Relaxed crystal structures

KAg23Ni7InF48 (P1), relaxed in r2SCAN+U:
{"group": "P1", "cell": {"a": 11.087, "b": 12.643, "c": 8.647, "alpha": 89.02, "beta": 87.76, "gamma": 63.98}, "sites": [["In", "1a", -0.0069, -0.0006, 0.4996], ["K", "1a", 0.2583, 0.0168, 0.7552], ["Ni", "1a", 0.5, 0.0001, 0.4944], ["Ni", "1a", 0.2469, 0.5026, 0.502], ["Ni", "1a", 0.7522, 0.4965, 0.4986], ["Ni", "1a", 0.127, 0.2477, -0.0033], ["Ni", "1a", 0.8735, 0.752, 0.0045], ["Ni", "1a", 0.3778, 0.75, -0.0001], ["Ni", "1a", 0.624, 0.2519, 0.0011], ["Ag", "1a", -0.0023, -0.0005, 0.0024], ["Ag", "1a", 0.5035, 0.003, 0.0022], ["Ag", "1a", 0.2503, 0.4969, -0.0014], ["Ag", "1a", 0.7498, 0.5022, 0], ["Ag", "1a", 0.129, 0.2535, 0.4995], ["Ag", "1a", 0.8702, 0.7452, 0.4991], ["Ag", "1a", 0.3726, 0.7481, 0.4917], ["Ag", "1a", 0.623, 0.2518, 0.506], ["Ag", "1a", 0.744, 0.9723, 0.2494], ["Ag", "1a", 0.7274, 0.0223, 0.771], ["Ag", "1a", 0.2684, 0.9721, 0.2388], ["Ag", "1a", 0.495, 0.5336, 0.7509], ["Ag", "1a", 0.5022, 0.477, 0.2424], ["Ag", "1a", 0.9904, 0.5292, 0.7595], ["Ag", "1a", 0.0078, 0.468, 0.2422], ["Ag", "1a", 0.3532, 0.2838, 0.7452], ["Ag", "1a", 0.6424, 0.7179, 0.253], ["Ag", "1a", 0.8532, 0.2869, 0.7615], ["Ag", "1a", 0.1509, 0.7094, 0.2343], ["Ag", "1a", 0.6105, 0.7678, 0.736], ["Ag", "1a", 0.3891, 0.2328, 0.2604], ["Ag", "1a", 0.1309, 0.75, 0.7527], ["Ag", "1a", 0.8781, 0.2443, 0.2478], ["F", "1a", 0.9134, 0.0411, 0.2828], ["F", "1a", 0.068, 0.9583, 0.7178], ["F", "1a", 0.4433, 0.0282, 0.28], ["F", "1a", 0.5491, 0.9725, 0.7129], ["F", "1a", 0.1907, 0.5094, 0.2865], ["F", "1a", 0.8075, 0.4888, 0.7143], ["F", "1a", 0.6959, 0.5059, 0.2831], ["F", "1a", 0.306, 0.4976, 0.7161], ["F", "1a", 0.1658, 0.263, 0.2124], ["F", "1a", 0.8325, 0.7335, 0.7903], ["F", "1a", 0.658, 0.2712, 0.2187], ["F", "1a", 0.3417, 0.7506, 0.7783], ["F", "1a", 0.4169, 0.7534, 0.2177], ["F", "1a", 0.5817, 0.2299, 0.7878], ["F", "1a", 0.9172, 0.7736, 0.2171], ["F", "1a", 0.0821, 0.2354, 0.7829], ["F", "1a", 0.9326, 0.3495, 0.049], ["F", "1a", 0.0673, 0.6498, 0.9515], ["F", "1a", 0.4291, 0.347, 0.0555], ["F", "1a", 0.5715, 0.6536, 0.9426], ["F", "1a", 0.1809, 0.847, 0.0506], ["F", "1a", 0.8199, 0.1546, 0.9496], ["F", "1a", 0.6802, 0.8496, 0.0614], ["F", "1a", 0.3229, 0.1533, 0.9422], ["F", "1a", 0.1069, 0.0915, 0.4477], ["F", "1a", 0.8804, 0.9077, 0.5578], ["F", "1a", 0.6019, 0.0957, 0.4573], ["F", "1a", 0.4015, 0.9024, 0.5208], ["F", "1a", 0.3423, 0.5979, 0.4356], ["F", "1a", 0.6537, 0.4016, 0.5619], ["F", "1a", 0.8501, 0.5914, 0.4343], ["F", "1a", 0.1536, 0.4064, 0.5712], ["F", "1a", 0.1034, 0.1022, 0.0547], ["F", "1a", 0.8972, 0.8953, 0.9401], ["F", "1a", 0.6044, 0.1072, 0.0594], ["F", "1a", 0.4053, 0.8932, 0.9704], ["F", "1a", 0.355, 0.6035, 0.0379], ["F", "1a", 0.6446, 0.397, 0.9422], ["F", "1a", 0.8501, 0.6085, 0.0672], ["F", "1a", 0.1479, 0.3934, 0.9404], ["F", "1a", 0.9191, 0.351, 0.4452], ["F", "1a", 0.0793, 0.6481, 0.5576], ["F", "1a", 0.4132, 0.3582, 0.4465], ["F", "1a", 0.5882, 0.6406, 0.5545], ["F", "1a", 0.1557, 0.8528, 0.4107], ["F", "1a", 0.8318, 0.1493, 0.5868], ["F", "1a", 0.6643, 0.8529, 0.4341], ["F", "1a", 0.3366, 0.1468, 0.5571]]}

KAg23Ni7InF48 (P-1), relaxed in r2SCAN+U:
{"group": "P-1", "cell": {"a": 11.173, "b": 12.806, "c": 8.399, "alpha": 89.4, "beta": 88.87, "gamma": 64.93}, "sites": [["In", "1b", 0, 0, 0.5], ["Ni", "1f", 0.5, 0, 0.5], ["Ni", "2i", 0.2406, 0.5077, 0.5031], ["Ni", "2i", 0.1346, 0.2519, 0.0025], ["Ni", "2i", 0.3847, 0.7401, -0.0042], ["K", "1a", 0, 0, 0], ["Ag", "1d", 0.5, 0, 0], ["Ag", "2i", 0.2492, 0.4962, 0.0013], ["Ag", "2i", 0.1287, 0.2526, 0.4985], ["Ag", "2i", 0.3698, 0.7533, 0.4948], ["Ag", "2i", 0.2597, 0.0274, 0.7528], ["Ag", "2i", 0.7326, 0.0283, 0.7706], ["Ag", "2i", 0.5017, 0.5204, 0.7399], ["Ag", "2i", 0.9938, 0.5277, 0.7544], ["Ag", "2i", 0.3587, 0.2816, 0.7395], ["Ag", "2i", 0.8561, 0.2844, 0.775], ["Ag", "2i", 0.5937, 0.7756, 0.7374], ["Ag", "2i", 0.1281, 0.752, 0.7732], ["F", "2i", 0.8962, 0.0542, 0.2916], ["F", "2i", 0.4454, 0.0237, 0.2793], ["F", "2i", 0.1714, 0.5315, 0.2861], ["F", "2i", 0.6932, 0.5081, 0.28], ["F", "2i", 0.1802, 0.2915, 0.214], ["F", "2i", 0.6427, 0.2735, 0.2381], ["F", "2i", 0.4131, 0.7612, 0.227], ["F", "2i", 0.9096, 0.7845, 0.2118], ["F", "2i", 0.941, 0.3596, 0.0432], ["F", "2i", 0.4236, 0.3436, 0.0452], ["F", "2i", 0.196, 0.8169, 0.0274], ["F", "2i", 0.6739, 0.8492, 0.0525], ["F", "2i", 0.1076, 0.0971, 0.448], ["F", "2i", 0.6008, 0.0952, 0.4593], ["F", "2i", 0.3319, 0.6078, 0.4447], ["F", "2i", 0.8514, 0.5936, 0.4424], ["F", "2i", 0.1066, 0.125, 0.0993], ["F", "2i", 0.6035, 0.1105, 0.0504], ["F", "2i", 0.3665, 0.5937, 0.0447], ["F", "2i", 0.8418, 0.6121, 0.0843], ["F", "2i", 0.9238, 0.3511, 0.4291], ["F", "2i", 0.4014, 0.371, 0.4383], ["F", "2i", 0.1505, 0.8679, 0.3799], ["F", "2i", 0.6628, 0.8546, 0.4434]]}
